Relaxed structures from a DFT study of these cases:
- N on O's site near the interface of amorphous HfO2 on amorphous InGaZn4O7
- N on O's site with added H near the interface of amorphous HfO2 on amorphous InGaZn4O7

They can include metastable forms and reference structures, such as a clean host or a free molecule. Learned potentials proposed many of the starting structures, and made any amorphous part.

A periodic cell (Ga11Hf40In11NO156Zn44, net moment 1 μB), relaxed in r2SCAN:
263
Lattice="11 0 0 0 11 0 0 0 26.5684" pbc="T T T"
O 4.382 8.608 0.131
O 10.939 7.106 0.548
O 2.948 6.46 0.657
In 1.476 2.502 0.85
O 6.769 8.958 0.916
O 9.711 9.485 0.867
Zn 7.348 7.103 1.125
Zn 0.143 10.779 1.057
O 6.182 5.543 1.302
Zn 5.914 1.784 1.424
O 1.877 9.968 1.394
O 1.278 4.463 1.467
Zn 2.864 8.357 1.461
O 5.18 10.971 1.518
In 7.988 10.496 1.595
O 10.867 1.557 2.022
Zn 4.437 6.005 1.965
Zn 3.33 0.048 2.132
Zn 10.16 7.915 2.18
O 7.808 1.431 2.311
O 2.638 1.846 2.466
Zn 5.544 9.125 2.526
O 5.416 3.236 2.562
O 8.925 4.118 2.658
Zn 6.949 4.356 2.67
Ga 9.309 2.352 2.774
O 8.424 7.245 2.791
O 4.235 7.789 2.863
Zn 1.482 5.162 3.212
O 3.466 5.401 3.588
O 0.126 6.5 3.631
O 7.058 9.938 3.581
Zn 0.998 1.832 3.716
In 3.753 3.204 3.728
O 10.269 9.165 3.889
O 4.004 10.577 3.981
In 9.068 5.7 4.12
Zn 5.804 0.237 4.364
O 1.732 3.517 4.426
O 9.973 1.869 4.51
O 2.198 8.362 4.534
Zn 8.226 8.694 4.501
O 7.116 4.872 4.589
Ga 3.609 7.026 4.603
Ga 0.418 7.95 4.744
Zn 10.158 10.931 4.703
O 5.05 2.058 5.021
O 1.28 0.281 5.082
Ga 2.761 10.025 5.15
Zn 6.407 3.348 5.443
O 8.29 7.174 5.699
O 5.068 7.389 5.675
Zn 1.076 4.688 5.902
O 10.077 4.959 5.865
Zn 6.546 6.156 6.029
Zn 9.591 3.062 6.105
O 8.906 10.345 6.073
O 2.425 6.11 6.185
O 6.03 10.832 6.366
Ga 1.185 1.341 6.628
O 0.118 7.918 6.552
Zn 4.692 1.285 6.748
O 7.793 2.401 6.706
Zn 5.397 8.969 6.733
O 5.434 4.55 6.842
Ga 7.72 0.483 6.9
O 0.49 2.998 6.907
O 3.335 9.484 6.858
Zn 10.256 9.564 7.343
O 2.862 1.114 7.374
Zn 3.755 5.304 7.385
In 9.517 6.547 7.36
Zn 2.01 7.682 7.503
O 0.036 0.358 7.69
O 7.745 5.468 8.079
In 6.617 3.63 8.371
O 6.391 8.323 8.359
Ga 2.698 10.465 8.437
O 5.24 2.006 8.487
O 7.718 0.256 8.72
Zn 0.695 3.852 8.696
O 2.679 4.142 8.738
O 10.818 5.579 8.745
O 9.443 8.395 8.726
O 1.435 9.15 8.743
O 3.495 6.937 8.771
Zn 3.331 2.356 9.165
Ga 0.232 0.955 9.435
Zn 4.685 8.342 9.415
Zn 5.788 0.51 9.569
O 4.216 10.243 9.58
In 6.844 6.409 9.672
O 2.04 0.784 9.81
O 10.638 2.622 9.822
In 7.754 9.326 9.754
O 5.354 4.896 10.033
In 3.274 5.531 10.316
In 10.976 8.954 10.259
Zn 8.302 1.314 10.388
O 7.319 3.037 10.374
O 10.106 10.883 10.383
Ga 10.589 5.812 10.54
O 5.996 7.88 10.879
O 4.024 2.119 11.038
O 8.713 5.957 10.994
O 0.721 7.196 10.97
O 6.927 10.941 11.08
Zn 5.52 3.351 11.327
O 1.847 4.342 11.508
O 8.958 8.818 11.484
In 3.344 10.964 11.501
Zn 8.302 4.166 11.561
Zn 10.703 2.688 11.814
N 0.366 4.565 11.816
O 1.629 9.779 11.938
O 3.679 6.648 12.219
Zn 2.089 7.921 12.195
Zn 9.411 10.607 12.222
O 9.074 1.615 12.282
Zn 2.623 2.618 12.302
Zn 8.379 7.338 12.554
Ga 5.138 7.862 12.599
O 4.694 9.677 12.573
Zn 6.374 10.738 12.917
O 0.964 1.759 12.98
O 5.184 4.022 13.164
Zn 0.329 5.623 13.424
O 6.605 7.019 13.414
O 3.682 0.923 13.469
O 8.26 4.095 13.487
Zn 3.596 5.166 13.692
Zn 1.065 10.84 13.671
O 6.519 1.615 13.778
O 1.384 7.203 13.838
Ga 8.259 2.264 13.866
Zn 6.563 5.085 13.925
O 10.19 9.994 13.87
O 9.619 6.638 13.955
O 2.887 3.319 14.175
O 7.142 9.589 14.298
Zn 10.743 8.208 14.432
Hf 4.771 2.248 14.625
Zn 4.072 10.254 14.588
O 4.515 8.161 14.695
O 10.858 4.234 14.83
Hf 1.122 2.686 14.941
O 2.178 9.732 14.922
O 9.293 1.508 15.186
Hf 8.726 10.33 15.369
Hf 9.236 5.261 15.488
O 3.046 5.758 15.477
Hf 2.582 7.729 15.486
Hf 6.501 7.847 15.54
O 0.982 0.878 15.622
O 7.237 5.876 15.616
O 4.753 0.711 16.001
O 5.006 3.76 16.025
O 8.476 8.324 16.105
O 8.137 3.722 16.206
O 0.65 7.911 16.223
O 7.51 0.453 16.535
O 10.255 9.986 16.595
O 1.876 3.269 16.753
Hf 1.31 10.311 16.893
O 5.359 6.582 17.015
O 5.854 9.115 16.996
Hf 8.701 2.04 17.24
Hf 3.351 4.632 17.157
O 9.793 6.046 17.22
O 2.902 8.81 17.227
Hf 6.548 4.69 17.383
Hf 10.099 8.063 17.516
Hf 5.819 0.091 17.659
O 10.217 3.516 18.049
O 1.955 0.718 18.106
Hf 4.471 7.928 18.215
O 10.154 1.026 18.279
O 7.219 2.867 18.333
O 2.97 6.26 18.338
Hf 0.893 2.319 18.497
O 4.862 4.267 18.51
O 7.627 5.76 18.729
O 0.29 9.45 18.673
O 8.709 8.687 18.915
O 7.502 0.325 18.986
O 4.746 9.884 18.981
O 5.068 1.492 19.207
O 2.293 3.828 19.173
Hf 9.499 5.081 19.213
O 0.315 6.926 19.354
Hf 9.358 10.615 19.583
O 5.631 7.43 19.849
Hf 4.16 3.228 20.102
Hf 1.825 5.694 20.096
Hf 7.188 1.986 20.333
Hf 7.643 7.728 20.331
O 8.625 3.627 20.39
Hf 1.052 8.774 20.393
O 0.624 2.002 20.503
O 2.384 10.319 20.572
Hf 4.339 10.972 20.564
O 10.926 4.684 20.72
O 2.748 7.578 20.651
O 8.977 1.131 20.849
O 8.96 6.412 20.919
O 5.873 3.419 21.105
O 10.866 10.351 21.074
O 3.319 1.674 21.197
O 3.536 4.975 21.196
O 8.34 9.525 21.287
O 6.15 0.518 21.429
Hf 10.016 2.741 21.574
Hf 4.673 7.393 21.691
Hf 1.569 0.719 21.855
O 4.69 9.455 21.91
O 10.937 7.989 22.07
O 6.694 8.003 22.182
O 1.384 5.934 22.315
Hf 10.194 5.908 22.479
O 5.732 5.886 22.628
O 7.823 2.532 22.664
Hf 6.569 10.056 22.746
O 10.819 1.162 22.943
O 1.701 3.229 22.943
Hf 9.878 9.871 22.871
Hf 6.521 4.071 22.975
O 1.62 9.72 23.022
Hf 2.919 4.658 23.147
O 10.279 3.952 23.195
O 8.26 5.497 23.429
O 3.558 7.284 23.376
Hf 1.528 7.706 23.468
O 4.604 3.478 23.625
O 8.273 10.896 23.562
O 2.346 0.982 23.798
O 8.824 8.271 23.788
Hf 7.094 7.079 24.11
O 5.719 0.584 24.222
Hf 0.523 2.459 24.501
O 10.938 6.72 24.469
O 6.049 8.89 24.517
Hf 7.739 1.512 24.665
O 10.765 9.681 24.753
Hf 4.052 1.878 24.854
Zn 9.128 4.149 24.898
O 2.436 5.67 24.854
O 7.176 3.587 24.969
Hf 1.836 10.42 25.036
O 9.53 2.096 25.105
O 5.583 6.103 25.246
O 2.125 8.394 25.293
Hf 3.895 7.148 25.483
O 2.392 2.915 25.58
O 10.972 4.107 25.727
Hf 9.838 8.097 25.652
O 3.664 0.027 25.771
O 8.178 6.994 25.913
O 0.802 0.888 26.049
Hf 5.555 10.175 26.081
O 7.285 0.382 26.318
Zn 5.903 4.394 26.273
O 5.118 2.588 26.365
Hf 1.082 5.635 26.411

A periodic cell (Ga11Hf40In11NO156Zn44, charge +4, net moment 1 μB), relaxed in r2SCAN:
263
Lattice="11 0 0 0 11 0 0 0 26.5684" pbc="T T T"
O 4.452 8.6 0.038
O 2.99 6.453 0.605
O 10.987 7.124 0.58
In 1.458 2.538 0.844
O 6.802 8.977 0.877
O 9.715 9.492 0.908
Zn 0.105 10.822 1.003
Zn 7.33 7.105 1.077
O 1.892 10.006 1.16
O 6.162 5.553 1.307
Zn 2.856 8.379 1.26
O 1.329 4.502 1.447
Zn 5.877 1.774 1.456
O 5.156 10.968 1.511
In 7.992 10.514 1.6
Zn 4.378 5.928 1.932
O 10.8 1.572 2.006
Zn 3.298 0.022 2.116
Zn 10.142 7.933 2.189
O 7.721 1.433 2.325
Zn 5.557 9.151 2.417
O 2.57 1.8 2.47
O 5.237 3.277 2.481
O 8.813 4.077 2.616
Zn 6.841 4.288 2.653
O 8.395 7.252 2.743
O 4.238 7.828 2.722
Ga 9.241 2.325 2.787
Zn 1.454 5.205 3.178
O 6.995 9.942 3.588
Zn 0.919 1.75 3.678
In 3.659 3.171 3.743
O 3.398 5.467 3.65
O 0.052 6.42 3.742
O 10.207 9.122 3.945
In 8.917 5.662 4.024
O 3.855 10.502 4.024
Zn 5.668 0.109 4.43
O 1.644 3.47 4.397
Ga 3.689 7.199 4.384
Zn 8.147 8.671 4.45
O 9.868 1.804 4.534
O 6.965 4.795 4.57
O 2.134 8.275 4.596
Ga 0.335 7.902 4.812
Zn 10.023 10.866 4.833
O 4.964 1.984 4.993
O 1.14 0.251 5.093
Ga 2.603 9.993 5.211
Zn 6.342 3.244 5.445
O 8.079 7.131 5.583
Zn 0.779 4.635 5.698
O 9.817 4.85 5.772
O 4.875 7.35 5.76
Zn 6.354 6.066 5.999
Zn 9.43 2.958 6.137
O 8.808 10.216 6.221
O 5.863 10.754 6.459
Ga 1.05 1.419 6.566
O 10.992 7.904 6.617
Zn 4.565 1.282 6.753
O 7.652 2.294 6.769
O 5.248 4.423 6.793
O 1.918 5.798 6.774
Zn 5.106 8.911 6.916
Ga 7.585 0.361 6.982
O 0.352 3.048 6.974
O 3.03 9.414 6.963
In 9.277 6.482 7.143
O 2.708 1.113 7.308
Zn 3.579 5.069 7.278
O 10.768 0.507 7.601
Zn 10.216 9.492 7.556
Zn 1.814 7.641 7.72
O 7.457 5.503 7.945
Zn 0.905 4.49 8.303
In 6.468 3.626 8.404
Ga 2.45 10.54 8.445
O 5.095 2.023 8.498
O 10.485 5.649 8.629
O 5.998 8.35 8.585
O 7.594 0.148 8.825
O 9.167 8.109 8.83
O 2.67 4.175 8.94
O 0.996 9.371 8.856
O 3.178 7.193 9.143
Zn 3.23 2.355 9.224
Ga 0.076 1.114 9.27
Zn 5.668 0.5 9.514
O 3.981 10.476 9.514
In 6.609 6.445 9.596
O 10.613 3.036 9.709
O 1.819 0.991 9.764
Zn 4.401 8.551 9.826
In 7.554 9.274 9.865
O 5.275 4.868 9.99
Ga 9.951 6.732 9.971
O 7.257 3.016 10.398
In 3.236 5.582 10.457
O 10.058 0.352 10.558
Zn 8.034 1.226 10.638
O 8.473 5.988 10.843
In 0.053 9.34 10.778
N 10.322 3.314 10.904
O 3.872 2.2 11.145
O 0.327 7.223 11.069
O 6.454 7.86 11.109
O 6.599 10.924 11.18
Zn 5.486 3.389 11.382
O 9.025 8.916 11.419
Zn 8.463 4.154 11.48
In 3.343 0.118 11.556
O 4.172 9.12 11.771
O 1.957 4.767 12.006
O 1.582 9.997 12.027
Zn 10.514 1.528 12.16
Zn 2.413 2.907 12.223
O 3.932 6.552 12.25
Zn 2.522 8.221 12.281
Zn 8.306 7.286 12.424
O 8.706 1.343 12.586
Ga 5.253 7.833 12.647
Zn 0.52 5.944 12.692
Zn 8.679 10.327 12.651
O 1.104 1.68 13.038
Zn 6.181 0.135 13.104
O 5.161 4.006 13.197
O 4.271 0.536 13.441
O 8.307 4.133 13.406
O 6.69 7.028 13.549
Zn 3.48 5.118 13.579
O 9.774 6.58 13.662
O 1.55 7.383 13.653
Zn 6.57 5.044 13.916
O 10.235 9.931 13.863
Zn 1.042 10.792 13.886
O 6.576 1.836 14.088
O 7.341 9.837 14.052
Ga 8.305 2.406 14.197
O 2.949 3.086 14.196
Zn 10.787 8.124 14.351
O 10.905 4.16 14.602
O 4.628 8.32 14.553
Hf 4.793 2.336 14.761
Hf 1.156 2.693 15.019
O 2.236 9.745 15.009
Zn 4.148 10.254 14.968
Hf 9.353 5.226 15.242
O 9.504 1.45 15.273
O 3.124 5.739 15.415
Hf 2.584 7.686 15.436
Hf 8.857 10.29 15.457
O 7.317 5.795 15.621
Hf 6.556 7.754 15.575
O 1.072 0.875 15.719
O 8.273 3.589 16.015
O 8.495 8.294 16.015
O 4.732 0.789 16.148
O 5.108 3.818 16.072
O 0.689 7.641 16.098
O 7.601 0.439 16.529
O 10.422 9.822 16.604
O 1.943 3.326 16.773
O 5.88 9.166 16.92
O 5.423 6.628 16.965
Hf 1.424 10.316 16.998
O 9.776 5.927 17.061
Hf 3.428 4.698 17.165
O 2.971 8.801 17.175
Hf 8.85 2.012 17.269
Hf 6.679 4.695 17.373
Hf 10.246 7.892 17.516
Hf 5.914 0.121 17.676
O 10.293 3.444 18.069
O 2.107 0.719 18.193
Hf 4.537 7.976 18.188
O 10.315 0.917 18.26
O 7.368 2.957 18.298
O 3.029 6.31 18.324
Hf 1.004 2.307 18.515
O 4.971 4.344 18.506
O 7.73 5.855 18.736
O 0.528 9.248 18.673
O 8.837 8.665 18.868
O 7.624 0.404 18.953
O 4.827 9.919 18.98
O 0.212 6.654 19.134
O 5.208 1.543 19.217
O 2.385 3.855 19.168
Hf 9.619 5.086 19.165
Hf 9.41 10.597 19.607
O 5.678 7.425 19.808
Hf 4.258 3.276 20.079
Hf 1.852 5.69 20.077
Hf 7.728 7.65 20.233
Hf 7.284 2.038 20.317
O 8.698 3.657 20.413
O 0.708 2.035 20.509
Hf 1.212 8.896 20.48
Hf 4.464 0.029 20.579
O 0.001 4.669 20.739
O 2.776 7.574 20.651
O 2.505 10.385 20.673
O 9.053 1.158 20.839
O 9.024 6.383 20.948
O 5.961 3.458 21.101
O 10.945 10.408 21.063
O 3.437 1.73 21.201
O 3.597 4.994 21.186
O 8.424 9.522 21.253
O 6.277 0.536 21.419
Hf 10.088 2.764 21.571
Hf 4.762 7.389 21.659
Hf 1.661 0.822 21.891
O 4.818 9.454 21.863
O 0.033 7.968 22.027
O 6.802 7.959 22.11
O 1.443 5.911 22.31
Hf 10.262 5.911 22.479
O 5.806 5.896 22.63
Hf 6.731 9.998 22.641
O 7.894 2.547 22.699
O 1.775 3.15 22.91
Hf 10.028 9.855 22.889
O 10.887 1.18 22.971
Hf 6.559 4.07 22.963
Hf 2.96 4.624 23.11
O 1.555 9.72 23.053
O 10.372 3.958 23.212
O 3.638 7.335 23.354
O 8.317 5.426 23.503
Hf 1.605 7.685 23.464
O 4.657 3.482 23.617
O 8.381 10.865 23.552
O 8.946 8.22 23.741
O 2.44 0.94 23.825
Hf 7.179 7.09 24.074
O 5.783 0.633 24.222
Hf 0.577 2.478 24.508
O 0.019 6.719 24.495
O 6.18 8.915 24.451
Hf 7.778 1.451 24.629
Hf 4.092 1.86 24.808
O 2.495 5.669 24.8
O 10.785 9.72 24.835
Zn 9.161 4.116 24.869
O 7.189 3.529 25.008
O 9.551 2.163 25.123
Hf 1.877 10.41 25.112
O 5.675 6.099 25.221
O 2.17 8.373 25.296
Hf 3.973 7.117 25.425
O 2.466 2.915 25.586
O 0.029 4.108 25.737
Hf 9.89 8.097 25.667
O 3.738 0.048 25.774
O 8.214 7.024 25.902
O 0.816 0.938 26.036
Hf 5.622 10.175 26.013
O 7.337 0.369 26.306
Zn 5.964 4.438 26.266
O 5.232 2.63 26.355
Hf 1.124 5.67 26.366

A periodic cell (Ga11Hf40In11NO156Zn44, charge +2, net moment 1 μB), relaxed in r2SCAN:
263
Lattice="11 0 0 0 11 0 0 0 26.5684" pbc="T T T"
O 4.434 8.6 0.047
O 2.978 6.448 0.601
O 10.974 7.127 0.576
In 1.47 2.566 0.814
O 6.784 8.971 0.894
O 9.704 9.5 0.913
Zn 0.099 10.832 1.004
Zn 7.307 7.099 1.081
O 1.875 10.001 1.197
O 6.148 5.54 1.309
Zn 2.848 8.377 1.28
Zn 5.841 1.794 1.452
O 1.311 4.515 1.452
O 5.162 10.967 1.501
In 7.97 10.524 1.593
Zn 4.375 5.951 1.942
O 10.803 1.593 1.997
Zn 3.296 0.053 2.071
Zn 10.133 7.933 2.187
O 7.723 1.449 2.312
O 2.573 1.836 2.447
Zn 5.527 9.164 2.444
O 5.27 3.262 2.562
O 8.83 4.099 2.627
Zn 6.852 4.301 2.661
Ga 9.241 2.339 2.771
O 8.381 7.256 2.758
O 4.21 7.829 2.75
Zn 1.421 5.202 3.199
O 3.379 5.473 3.642
O 6.993 9.962 3.591
Zn 0.919 1.79 3.658
O 0.044 6.483 3.695
In 3.648 3.194 3.754
O 10.186 9.16 3.939
In 8.944 5.678 4.04
O 3.888 10.561 3.963
Zn 5.686 0.168 4.424
O 1.63 3.491 4.415
Ga 3.617 7.19 4.427
Zn 8.14 8.671 4.431
O 9.86 1.833 4.526
O 6.996 4.803 4.587
O 2.119 8.354 4.56
Ga 0.339 7.946 4.794
Zn 10.02 10.901 4.816
O 1.17 0.307 5.069
O 4.936 2.03 5.052
Ga 2.642 10.054 5.155
Zn 6.291 3.307 5.496
O 8.061 7.15 5.609
O 4.888 7.421 5.714
Zn 0.883 4.668 5.817
O 9.881 4.902 5.794
Zn 6.329 6.126 5.914
Zn 9.426 3.01 6.103
O 8.833 10.277 6.232
O 5.905 10.793 6.44
O 2.083 5.973 6.532
Ga 1.074 1.436 6.559
O 10.925 7.933 6.575
Zn 4.555 1.248 6.781
O 7.668 2.338 6.778
O 5.312 4.578 6.882
Zn 5.118 8.958 6.899
O 3.17 9.629 6.885
Ga 7.603 0.407 6.991
O 0.332 3.051 6.959
In 9.3 6.507 7.158
O 2.706 1.231 7.376
Zn 3.619 5.284 7.419
Zn 10.225 9.521 7.541
O 10.888 0.452 7.626
Zn 1.534 7.384 7.883
O 7.659 5.434 8.088
In 6.524 3.624 8.427
Ga 2.446 10.536 8.413
O 5.122 2.041 8.501
Zn 0.73 4.252 8.518
O 10.855 5.946 8.571
O 6.011 8.326 8.572
O 7.595 0.157 8.828
O 9.197 8.141 8.836
O 1.084 9.252 8.835
O 2.608 4.175 8.92
O 3.23 7.034 9.041
Zn 3.223 2.353 9.197
Ga 0.074 1.189 9.279
Zn 5.672 0.511 9.518
O 3.998 10.449 9.479
O 10.507 2.999 9.563
In 6.65 6.432 9.602
Zn 4.356 8.498 9.735
O 1.819 0.926 9.793
In 7.554 9.283 9.877
O 5.294 4.864 10.004
Ga 10.016 6.782 9.983
O 7.27 3.014 10.431
O 10.065 0.309 10.514
In 3.247 5.51 10.48
Zn 8.062 1.23 10.663
In 0.069 9.385 10.735
O 8.548 6.03 10.829
N 10.293 3.232 10.909
O 3.867 2.192 11.126
O 0.389 7.266 11.109
O 6.477 7.844 11.114
O 6.599 10.921 11.175
Zn 5.517 3.358 11.385
Zn 8.625 4.168 11.427
O 9.042 8.913 11.422
In 3.346 0.076 11.519
O 4.122 9.036 11.692
Zn 10.564 1.654 12.049
O 1.942 4.714 12.016
O 1.584 9.974 12.03
Zn 2.406 2.843 12.239
Zn 2.453 8.16 12.218
O 3.919 6.499 12.259
Zn 8.303 7.294 12.417
O 8.759 1.291 12.597
Ga 5.229 7.804 12.615
Zn 0.514 5.896 12.714
Zn 8.75 10.32 12.668
Zn 6.213 0.11 13.102
O 1.105 1.625 13.092
O 5.165 3.98 13.199
O 4.292 0.503 13.403
O 8.321 4.114 13.385
O 6.675 7.014 13.533
Zn 3.475 5.076 13.598
O 9.773 6.564 13.66
O 1.556 7.346 13.664
Zn 6.592 5.026 13.878
O 10.252 9.895 13.913
Zn 1.036 10.774 13.873
O 6.592 1.817 14.082
Ga 8.33 2.376 14.144
O 7.363 9.816 14.057
O 2.951 3.057 14.205
Zn 10.797 8.089 14.362
O 4.626 8.318 14.527
O 10.918 4.151 14.594
Hf 4.806 2.323 14.753
Zn 4.147 10.254 14.949
Hf 1.143 2.658 15.022
O 2.237 9.753 15.009
Hf 9.348 5.203 15.231
O 9.502 1.456 15.279
O 3.122 5.73 15.426
Hf 2.61 7.684 15.417
Hf 8.864 10.272 15.48
O 7.315 5.787 15.6
Hf 6.563 7.747 15.559
O 1.047 0.87 15.783
O 8.264 3.594 16.028
O 8.496 8.28 16.017
O 4.739 0.773 16.133
O 5.096 3.797 16.069
O 0.716 7.674 16.112
O 7.608 0.427 16.547
O 10.408 9.817 16.658
O 1.951 3.308 16.77
O 5.426 6.62 16.949
O 5.892 9.154 16.918
O 9.792 5.923 17.032
Hf 1.429 10.282 17.006
Hf 3.421 4.686 17.179
O 3.003 8.785 17.155
Hf 8.849 2.016 17.264
Hf 6.681 4.675 17.359
Hf 10.265 7.871 17.533
Hf 5.913 0.111 17.683
O 10.299 3.438 18.05
O 2.109 0.681 18.213
Hf 4.55 7.958 18.187
O 10.297 0.915 18.273
O 7.355 2.93 18.296
O 3.041 6.303 18.345
Hf 1.003 2.278 18.499
O 4.97 4.335 18.502
O 7.732 5.823 18.698
O 0.583 9.195 18.682
O 8.852 8.65 18.877
O 7.591 0.372 18.983
O 4.82 9.906 18.978
O 0.204 6.612 19.116
O 5.192 1.533 19.212
O 2.377 3.849 19.158
Hf 9.613 5.073 19.152
Hf 9.389 10.596 19.612
O 5.681 7.419 19.819
Hf 4.258 3.273 20.085
Hf 1.838 5.67 20.097
Hf 7.275 2.034 20.345
Hf 7.725 7.676 20.261
O 8.704 3.647 20.395
O 0.696 2.026 20.489
Hf 1.214 8.902 20.517
Hf 4.455 0.026 20.577
O 10.987 4.661 20.744
O 2.758 7.553 20.682
O 2.5 10.392 20.696
O 9.05 1.155 20.837
O 9.018 6.383 20.913
O 5.956 3.47 21.096
O 10.923 10.397 21.057
O 3.434 1.733 21.196
O 3.559 4.948 21.214
O 8.403 9.519 21.253
O 6.253 0.54 21.431
Hf 10.086 2.765 21.57
Hf 4.751 7.387 21.679
Hf 1.656 0.843 21.902
O 4.81 9.454 21.858
O 0.015 7.945 22.03
O 6.79 7.963 22.133
O 1.429 5.883 22.323
Hf 10.223 5.905 22.479
O 5.768 5.894 22.64
O 7.866 2.543 22.656
Hf 6.701 10.014 22.678
O 1.7 3.092 22.85
Hf 10.01 9.877 22.9
O 10.862 1.155 22.958
Hf 6.56 4.079 22.988
O 1.525 9.695 23.045
Hf 2.902 4.548 23.128
O 10.329 3.953 23.221
O 8.305 5.485 23.437
O 3.636 7.396 23.372
Hf 1.592 7.658 23.469
O 8.361 10.891 23.535
O 4.633 3.466 23.609
O 2.429 0.921 23.823
O 8.922 8.259 23.766
Hf 7.166 7.087 24.089
O 5.765 0.608 24.224
Hf 0.516 2.458 24.512
O 10.989 6.719 24.497
O 6.159 8.912 24.466
Hf 7.777 1.493 24.635
O 2.471 5.689 24.776
O 10.766 9.747 24.846
Hf 4.099 1.865 24.854
Zn 9.148 4.145 24.915
O 7.201 3.567 24.973
O 9.555 2.102 25.127
Hf 1.865 10.403 25.099
O 5.661 6.101 25.234
O 2.132 8.365 25.307
Hf 3.965 7.12 25.427
O 2.409 2.961 25.506
Hf 9.877 8.112 25.669
O 3.713 0.031 25.785
O 0 4.116 25.75
O 8.213 7.018 25.912
Hf 5.607 10.183 26.023
O 0.838 0.939 26.054
O 7.327 0.371 26.296
Zn 5.93 4.387 26.261
O 5.114 2.606 26.386
Hf 1.109 5.678 26.361
